Relaxed structures from a DFT study of a free-standing (0001) film of 8 cation layers cut from α (corundum, R-3c) Al2O3; indexed on a 4.8 × 4.8 × 13.0 Å cell, with 1 HF taken up on each face per 20 Å² cell

They can include metastable forms, forms that only their symmetry keeps from distorting, and reference structures, such as a clean host or a free molecule. Many lattices were held, and may come from another functional. Learned potentials proposed many of the starting structures, and made any amorphous part.

A film (16 Al, 2 F, 2 H and 24 O atoms), relaxed in r2SCAN+rVV10:
44
Lattice="4.7496 0 0 2.3748 4.1133 0 0 0 33.7" pbc="T T F"
F 7.106 4.112 7.004
H 2.086 0.259 8.388
Al 6.994 4.049 8.642
O 3.997 4.097 9.196
O 1.566 2.611 9.333
O 3.85 1.328 9.358
Al 4.759 2.646 10.191
Al 2.392 1.395 10.515
O 3.29 2.75 11.433
O 5.503 1.446 11.458
O 5.443 4.001 11.452
Al 7.106 4.108 12.29
Al 4.74 2.75 12.782
O 4.011 1.262 13.605
O 6.388 2.854 13.609
O 3.815 4.107 13.623
Al 2.365 1.369 14.447
Al 7.118 4.113 14.933
O 3.095 0.111 15.769
O 0.911 1.372 15.77
O 3.093 2.629 15.772
Al 4.742 2.742 16.611
Al 2.368 1.371 17.089
O 4.015 1.48 17.931
O 6.195 2.741 17.929
O 4.015 4.002 17.929
Al 7.118 4.11 18.767
Al 4.741 2.74 19.253
O 5.471 1.26 20.095
O 3.087 2.852 20.077
O 5.663 4.111 20.091
Al 2.375 1.373 20.919
Al 4.734 0.001 21.41
O 1.626 0.058 22.242
O 3.81 1.388 22.248
O 1.649 2.627 22.268
Al 4.776 2.726 23.185
Al 2.294 1.302 23.509
O 5.447 1.43 24.342
O 5.416 4.049 24.367
O 3.168 2.687 24.504
Al 4.626 0.067 25.058
H 3.639 2.423 25.313
F 7.114 4.113 26.696
